Relaxed structures from a DFT study of Ru on W's site at the 1/2⟨111⟩ edge dislocation in W (Im-3m)

They can include metastable forms and reference structures, such as a clean host or a free molecule. Learned potentials proposed many of the starting structures, and made any amorphous part.

The defect in the dipole's cell (RuW608), relaxed in PBEsol with the first 429 atoms held:
609
Lattice="39.8148 0 0 0.4843 31.2347 -2.5757 0 0 7.7272" pbc="T T T"
W 19.298 15.622 -1.289
W 0.711 15.689 -1.291
W 3.355 15.82 -1.294
W 16.659 15.759 -1.286
W 6.01 15.929 -1.294
W 14.012 15.882 -1.284
W 8.679 15.984 -1.291
W 11.351 15.967 -1.287
W 0.592 20.234 -1.29
W 3.272 20.339 -1.292
W 16.762 20.297 -1.286
W 5.967 20.417 -1.292
W 11.377 20.444 -1.288
W 14.076 20.389 -1.286
W 8.672 20.455 -1.29
W 3.152 24.807 -1.289
W 16.925 24.777 -1.291
W 5.909 24.88 -1.291
W 8.663 24.918 -1.29
W 11.415 24.911 -1.289
W 14.168 24.861 -1.289
W 40.011 29.091 -1.287
W 3.028 29.21 -1.289
W 17.08 29.177 -1.29
W 5.849 29.31 -1.29
W 14.257 29.289 -1.29
W 8.653 29.368 -1.291
W 11.45 29.361 -1.29
W 5.374 9.097 -0.057
W 7.901 9.272 -0.063
W 0.574 0.068 -0.001
W 17.627 0.074 -0.002
W 3.426 0.197 -0.001
W 14.772 0.211 -0.003
W 6.273 0.311 -0.003
W 11.928 0.324 0
W 9.102 0.365 -0.002
W 26.237 4.12 -0.001
W 29.012 4.095 0
W 31.789 4.123 0.001
W 23.455 4.192 0
W 34.573 4.195 0
W 20.657 4.295 0.002
W 37.372 4.295 -0.003
W 0.37 4.408 -0.006
W 17.84 4.415 0.005
W 3.21 4.536 -0.01
W 14.991 4.553 0.006
W 6.105 4.687 -0.01
W 12.079 4.715 -0.001
W 9.093 4.819 0
W 23.569 8.638 -0.002
W 26.292 8.576 -0.002
W 29.019 8.553 -0.001
W 31.748 8.574 0.001
W 34.474 8.634 0.002
W 20.855 8.729 0.001
W 37.193 8.722 -0.002
W 18.154 8.838 0.008
W 39.901 8.827 -0.008
W 2.76 8.949 -0.023
W 15.489 8.968 0.026
W 10.375 9.293 0.041
W 29.024 13.022 -0.001
W 31.713 13.048 0.002
W 23.664 13.137 -0.005
W 26.338 13.055 -0.004
W 34.39 13.124 0.003
W 37.052 13.234 0.002
W 21.007 13.252 -0.003
W 18.364 13.384 -0.001
W 39.701 13.363 0
W 2.523 13.502 -0.004
W 15.731 13.528 0.002
W 5.157 13.643 -0.005
W 7.801 13.742 -0.004
W 13.098 13.666 0.002
W 10.452 13.753 0
W 18.472 17.949 0.001
W 39.592 17.923 -0.003
W 2.43 18.047 -0.005
W 5.097 18.148 -0.005
W 15.82 18.071 0.002
W 7.779 18.21 -0.003
W 10.468 18.217 0
W 13.151 18.166 0.002
W 18.644 22.481 -0.005
W 2.308 22.552 -0.002
W 5.031 22.632 -0.004
W 15.933 22.578 -0.001
W 7.758 22.681 -0.003
W 10.486 22.687 -0.001
W 13.212 22.651 0
W 18.875 26.91 -0.005
W 2.158 26.983 0
W 16.072 27.02 -0.002
W 4.952 27.076 -0.002
W 7.733 27.134 -0.003
W 10.508 27.145 -0.002
W 13.285 27.104 -0.001
W 38.972 31.217 -0.001
W 12.895 9.13 0.063
W 7.845 6.914 1.249
W 22.458 2.027 1.288
W 36.509 2.071 1.286
W 19.623 2.152 1.289
W 39.346 2.193 1.285
W 2.385 2.325 1.284
W 16.77 2.29 1.288
W 13.895 2.44 1.286
W 5.261 2.468 1.286
W 8.141 2.579 1.282
W 11.014 2.568 1.288
W 28.098 6.325 1.287
W 30.85 6.332 1.288
W 22.591 6.436 1.289
W 25.346 6.362 1.287
W 33.605 6.383 1.288
W 19.829 6.534 1.292
W 36.365 6.465 1.286
W 17.058 6.646 1.3
W 39.13 6.564 1.281
W 2.091 6.674 1.271
W 4.908 6.789 1.259
W 14.248 6.765 1.31
W 11.331 6.902 1.325
W 25.418 10.831 1.284
W 28.12 10.79 1.286
W 30.826 10.796 1.288
W 33.528 10.847 1.29
W 22.728 10.913 1.284
W 36.219 10.936 1.29
W 20.054 11.022 1.287
W 38.894 11.047 1.287
W 17.401 11.149 1.293
W 1.731 11.175 1.279
W 4.355 11.326 1.27
W 14.775 11.3 1.302
W 6.958 11.479 1.267
W 9.565 11.543 1.288
W 12.173 11.461 1.306
W 22.818 15.442 1.283
W 36.124 15.464 1.291
W 20.178 15.576 1.285
W 38.766 15.598 1.287
W 1.592 15.734 1.284
W 17.539 15.714 1.289
W 14.896 15.844 1.292
W 4.239 15.86 1.281
W 12.24 15.945 1.29
W 6.899 15.955 1.283
W 9.57 15.986 1.287
W 1.483 20.271 1.284
W 17.653 20.261 1.288
W 4.169 20.369 1.283
W 6.868 20.435 1.285
W 12.278 20.431 1.289
W 14.973 20.361 1.29
W 9.574 20.457 1.287
W 1.309 24.746 1.289
W 17.845 24.745 1.283
W 4.072 24.835 1.286
W 15.086 24.836 1.286
W 6.828 24.898 1.285
W 9.58 24.921 1.286
W 12.332 24.899 1.287
W 1.141 29.131 1.288
W 18.025 29.135 1.285
W 3.97 29.246 1.286
W 6.786 29.336 1.285
W 12.383 29.343 1.285
W 15.196 29.255 1.286
W 9.586 29.374 1.285
W 3.644 8.994 2.544
W 6.228 9.16 2.504
W 8.746 9.3 2.54
W 18.579 0.028 2.575
W 1.525 0.112 2.575
W 4.377 0.238 2.574
W 15.724 0.166 2.573
W 7.218 0.338 2.571
W 12.874 0.291 2.574
W 10.042 0.362 2.574
W 27.163 4.106 2.575
W 29.937 4.099 2.576
W 32.716 4.143 2.576
W 24.384 4.164 2.575
W 35.505 4.226 2.575
W 21.591 4.258 2.577
W 38.308 4.331 2.572
W 1.313 4.449 2.568
W 18.781 4.373 2.579
W 15.946 4.505 2.583
W 4.167 4.583 2.566
W 7.089 4.737 2.574
W 13.058 4.661 2.581
W 10.076 4.81 2.566
W 24.476 8.614 2.573
W 27.2 8.563 2.574
W 29.928 8.555 2.576
W 32.656 8.59 2.577
W 21.758 8.696 2.575
W 35.381 8.661 2.577
W 19.052 8.8 2.581
W 38.098 8.755 2.572
W 0.982 8.865 2.564
W 16.375 8.921 2.593
W 13.754 9.07 2.625
W 11.222 9.255 2.642
W 27.232 13.038 2.573
W 29.921 13.024 2.576
W 24.554 13.105 2.571
W 32.607 13.068 2.578
W 21.891 13.211 2.572
W 35.28 13.158 2.579
W 19.244 13.339 2.574
W 37.936 13.276 2.577
W 0.766 13.408 2.574
W 16.608 13.479 2.577
W 3.401 13.55 2.571
W 13.976 13.623 2.578
W 6.037 13.683 2.571
W 11.336 13.732 2.577
W 8.685 13.758 2.573
W 19.353 17.905 2.576
W 0.66 17.966 2.572
W 16.705 18.033 2.577
W 3.317 18.084 2.57
W 14.043 18.138 2.578
W 5.99 18.174 2.571
W 8.675 18.219 2.573
W 11.364 18.205 2.576
W 0.498 22.487 2.577
W 16.838 22.548 2.574
W 3.215 22.581 2.572
W 14.12 22.63 2.576
W 5.939 22.653 2.572
W 8.667 22.688 2.573
W 11.395 22.68 2.575
W 3.09 27.016 2.574
W 17.005 26.986 2.572
W 5.88 27.1 2.573
W 8.658 27.144 2.573
W 11.433 27.137 2.574
W 14.212 27.08 2.574
W 20.015 31.216 2.575
W 3.022 6.712 3.841
W 5.87 6.835 3.829
W 5.223 11.382 3.842
W 7.826 11.514 3.846
W 20.57 2.109 3.864
W 37.454 2.111 3.861
W 0.48 2.236 3.86
W 17.724 2.243 3.864
W 3.342 2.372 3.86
W 14.856 2.39 3.862
W 6.223 2.512 3.862
W 11.973 2.532 3.86
W 9.099 2.584 3.859
W 26.263 6.345 3.862
W 29.015 6.322 3.863
W 31.768 6.345 3.864
W 23.51 6.408 3.863
W 34.524 6.407 3.863
W 20.75 6.499 3.866
W 37.286 6.497 3.86
W 0.238 6.599 3.854
W 17.984 6.607 3.872
W 15.193 6.724 3.884
W 8.96 6.919 3.85
W 12.319 6.864 3.899
W 26.318 10.813 3.861
W 29.022 10.786 3.862
W 31.728 10.808 3.864
W 23.624 10.882 3.859
W 34.427 10.874 3.866
W 20.943 10.983 3.861
W 37.113 10.971 3.865
W 18.283 11.105 3.866
W 39.78 11.088 3.86
W 2.609 11.222 3.852
W 15.648 11.246 3.874
W 13.041 11.413 3.883
W 10.437 11.53 3.874
W 21.058 15.53 3.86
W 37.005 15.508 3.865
W 39.646 15.643 3.862
W 18.419 15.668 3.863
W 2.473 15.778 3.858
W 15.778 15.802 3.867
W 5.124 15.897 3.857
W 13.127 15.916 3.867
W 7.788 15.974 3.86
W 10.46 15.981 3.864
W 18.542 20.222 3.863
W 2.377 20.306 3.859
W 15.868 20.331 3.865
W 5.068 20.395 3.859
W 7.77 20.447 3.861
W 13.178 20.412 3.865
W 10.476 20.453 3.863
W 2.231 24.778 3.863
W 16.005 24.808 3.861
W 4.99 24.859 3.861
W 7.746 24.911 3.861
W 10.498 24.919 3.862
W 13.25 24.882 3.862
W 18.971 29.092 3.86
W 2.086 29.171 3.863
W 16.137 29.217 3.861
W 4.91 29.28 3.861
W 13.319 29.319 3.861
W 7.72 29.356 3.861
W 10.518 29.371 3.861
W 16.676 0.12 5.149
W 5.325 0.277 5.149
W 13.822 0.253 5.149
W 8.161 0.356 5.148
W 36.438 4.259 5.149
W 39.246 4.369 5.146
W 2.259 4.491 5.142
W 5.133 4.634 5.141
W 11.078 4.768 5.137
W 25.384 8.593 5.149
W 39.001 8.79 5.146
W 1.873 8.905 5.135
W 4.513 9.043 5.108
W 7.064 9.223 5.073
W 28.128 13.027 5.149
W 25.445 13.078 5.147
W 22.777 13.173 5.147
W 20.125 13.295 5.148
W 1.645 13.455 5.149
W 4.278 13.598 5.146
W 6.918 13.717 5.147
W 38.711 17.879 5.149
W 1.544 18.008 5.147
W 4.206 18.118 5.146
W 6.884 18.195 5.147
W 17.742 22.515 5.148
W 4.122 22.608 5.147
W 6.848 22.669 5.148
W 17.939 26.949 5.147
W 6.806 27.119 5.148
W 9.583 27.148 5.149
W 15.141 27.052 5.149
W 39.438 0.025 5.15
W 2.475 0.155 5.151
W 10.984 0.347 5.151
W 25.311 4.14 5.151
W 28.088 4.098 5.151
W 30.863 4.108 5.152
W 22.524 4.224 5.152
W 33.644 4.167 5.151
W 19.72 4.334 5.154
W 16.896 4.459 5.158
W 14.028 4.606 5.156
W 8.095 4.783 5.159
W 28.11 8.556 5.15
W 30.838 8.562 5.152
W 33.565 8.611 5.153
W 22.663 8.666 5.15
W 36.287 8.69 5.151
W 19.952 8.763 5.154
W 17.263 8.878 5.163
W 14.616 9.017 5.187
W 12.057 9.2 5.225
W 9.556 9.3 5.156
W 30.817 13.033 5.152
W 33.499 13.094 5.154
W 36.167 13.195 5.154
W 38.819 13.319 5.152
W 17.486 13.431 5.151
W 14.854 13.577 5.154
W 12.218 13.703 5.154
W 9.568 13.762 5.15
W 20.233 17.86 5.15
W 17.589 17.992 5.153
W 14.932 18.106 5.154
W 9.572 18.221 5.15
W 12.259 18.189 5.153
W 1.403 22.52 5.151
W 15.027 22.606 5.151
W 9.577 22.69 5.15
W 12.304 22.668 5.151
W 1.223 26.947 5.152
W 4.022 27.047 5.15
W 12.358 27.123 5.15
W 35.567 2.032 6.438
W 21.515 2.067 6.44
W 18.675 2.197 6.44
W 38.399 2.151 6.436
W 1.431 2.28 6.436
W 15.814 2.339 6.439
W 4.301 2.42 6.437
W 12.933 2.49 6.436
W 7.182 2.55 6.436
W 10.057 2.582 6.439
W 27.181 6.332 6.438
W 29.933 6.325 6.439
W 24.428 6.383 6.439
W 32.686 6.362 6.44
W 35.444 6.435 6.438
W 21.671 6.467 6.441
W 38.208 6.53 6.435
W 1.163 6.636 6.426
W 18.907 6.569 6.446
W 3.961 6.749 6.413
W 6.849 6.882 6.393
W 27.219 10.799 6.437
W 29.924 10.788 6.439
W 32.629 10.825 6.441
W 21.835 10.947 6.436
W 24.52 10.855 6.435
W 35.324 10.903 6.442
W 38.005 11.008 6.439
W 0.849 11.131 6.433
W 19.167 11.063 6.44
W 16.523 11.196 6.447
W 3.483 11.273 6.424
W 6.089 11.435 6.417
W 8.694 11.537 6.429
W 21.938 15.485 6.435
W 37.886 15.553 6.44
W 16.128 6.685 6.456
W 13.293 6.811 6.466
W 10.273 6.922 6.451
W 13.906 11.357 6.457
W 11.304 11.501 6.455
W 29.907 19.718 -1.275
W 27.305 19.756 -1.304
W 32.512 19.803 -1.266
W 24.695 19.891 -1.31
W 22.077 20.049 -1.298
W 35.118 19.966 -1.273
W 37.75 20.11 -1.283
W 19.431 20.181 -1.29
W 28.199 24.299 -1.333
W 25.283 24.437 -1.321
W 34.626 24.491 -1.259
W 22.463 24.559 -1.31
W 37.433 24.605 -1.275
W 0.387 24.713 -1.284
W 19.687 24.674 -1.297
W 28.532 28.651 -1.292
W 31.404 28.679 -1.285
W 25.657 28.756 -1.288
W 34.287 28.813 -1.286
W 22.778 28.906 -1.29
W 19.918 29.048 -1.291
W 37.159 28.96 -1.286
W 31.739 24.351 -1.23
W 26.546 22.046 -0.08
W 26.384 17.548 -0.004
W 29.03 17.492 0.001
W 31.679 17.528 0.005
W 34.319 17.641 0.003
W 23.745 17.669 -0.005
W 21.113 17.813 -0.002
W 36.953 17.785 0.001
W 29.044 22.022 0.002
W 23.981 22.228 -0.037
W 34.092 22.192 0.048
W 36.728 22.335 0.016
W 21.334 22.366 -0.015
W 39.412 22.451 0.004
W 30.48 26.434 -0.01
W 27.504 26.476 0.009
W 24.561 26.64 -0.007
W 33.451 26.599 0.015
W 36.331 26.748 0.009
W 21.694 26.786 -0.01
W 39.164 26.873 0.003
W 27.61 30.895 -0.002
W 30.43 30.879 0.002
W 24.772 30.992 -0.001
W 33.265 30.958 0.002
W 21.918 31.125 0
W 36.116 31.083 -0.001
W 31.548 22.01 0.077
W 26.262 24.375 1.245
W 25.276 1.926 1.288
W 28.078 1.869 1.288
W 30.875 1.884 1.288
W 33.682 1.959 1.288
W 25.471 15.33 1.282
W 28.136 15.266 1.285
W 30.807 15.272 1.29
W 33.472 15.345 1.293
W 28.172 19.742 1.272
W 25.562 19.834 1.266
W 30.771 19.75 1.307
W 33.38 19.85 1.309
W 22.952 19.999 1.275
W 35.993 20.015 1.299
W 20.315 20.139 1.283
W 38.633 20.153 1.29
Ru 29.51 24.373 1.281
W 32.709 24.385 1.33
W 23.395 24.52 1.263
W 35.572 24.529 1.311
W 20.61 24.636 1.276
W 38.357 24.643 1.297
W 29.49 28.642 1.288
W 26.619 28.713 1.287
W 32.363 28.72 1.289
W 23.733 28.859 1.285
W 35.248 28.865 1.29
W 20.868 29.002 1.285
W 38.112 29.005 1.289
W 27.39 21.994 2.506
W 24.852 22.177 2.524
W 27.264 17.518 2.571
W 29.913 17.494 2.576
W 24.623 17.624 2.571
W 32.559 17.561 2.579
W 35.198 17.688 2.579
W 21.991 17.766 2.573
W 37.832 17.832 2.575
W 29.891 22.026 2.586
W 34.966 22.241 2.609
W 22.224 22.323 2.556
W 19.545 22.443 2.568
W 37.619 22.376 2.588
W 28.501 26.426 2.584
W 31.476 26.484 2.568
W 25.525 26.59 2.56
W 34.415 26.648 2.582
W 22.645 26.741 2.564
W 37.281 26.792 2.583
W 19.812 26.871 2.57
W 40.101 26.911 2.578
W 28.553 30.877 2.574
W 31.374 30.898 2.578
W 25.719 30.953 2.575
W 34.214 30.998 2.577
W 22.87 31.079 2.576
W 37.067 31.128 2.575
W 32.395 22.06 2.658
W 26.431 19.79 3.842
W 23.826 19.949 3.847
W 27.235 24.343 3.806
W 24.342 24.481 3.833
W 21.533 24.598 3.848
W 26.213 1.9 3.863
W 29.01 1.868 3.864
W 31.807 1.903 3.864
W 23.399 1.99 3.864
W 34.623 1.994 3.863
W 26.359 15.303 3.858
W 29.027 15.261 3.863
W 31.696 15.29 3.867
W 23.702 15.402 3.858
W 34.357 15.381 3.868
W 29.037 19.714 3.855
W 31.637 19.767 3.882
W 34.248 19.908 3.884
W 21.197 20.095 3.856
W 36.869 20.065 3.871
W 39.519 20.194 3.863
W 30.782 24.303 3.912
W 33.687 24.446 3.895
W 36.503 24.567 3.883
W 18.766 24.709 3.857
W 39.281 24.678 3.87
W 27.577 28.674 3.861
W 30.448 28.653 3.868
W 24.694 28.806 3.861
W 33.324 28.763 3.863
W 36.202 28.912 3.865
W 21.822 28.956 3.861
W 39.062 29.048 3.866
W 28.147 17.499 5.148
W 25.503 17.584 5.148
W 22.868 17.718 5.146
W 28.232 21.953 5.097
W 25.711 22.124 5.088
W 23.109 22.278 5.123
W 20.443 22.405 5.141
W 26.499 26.532 5.143
W 23.596 26.694 5.139
W 20.752 26.83 5.143
W 26.665 30.918 5.148
W 30.796 17.505 5.156
W 33.439 17.599 5.154
W 36.075 17.737 5.155
W 30.706 21.962 5.215
W 33.231 22.139 5.214
W 35.84 22.291 5.177
W 38.513 22.415 5.159
W 29.489 26.4 5.151
W 32.478 26.539 5.16
W 35.38 26.702 5.162
W 38.223 26.834 5.157
W 29.492 30.87 5.151
W 32.319 30.922 5.155
W 23.821 31.035 5.152
W 35.165 31.04 5.151
W 20.967 31.17 5.151
W 38.019 31.171 5.15
W 27.145 1.882 6.44
W 29.942 1.871 6.441
W 32.745 1.929 6.44
W 24.339 1.955 6.439
W 27.247 15.281 6.436
W 29.917 15.263 6.44
W 32.584 15.315 6.444
W 24.586 15.364 6.433
W 35.24 15.421 6.443
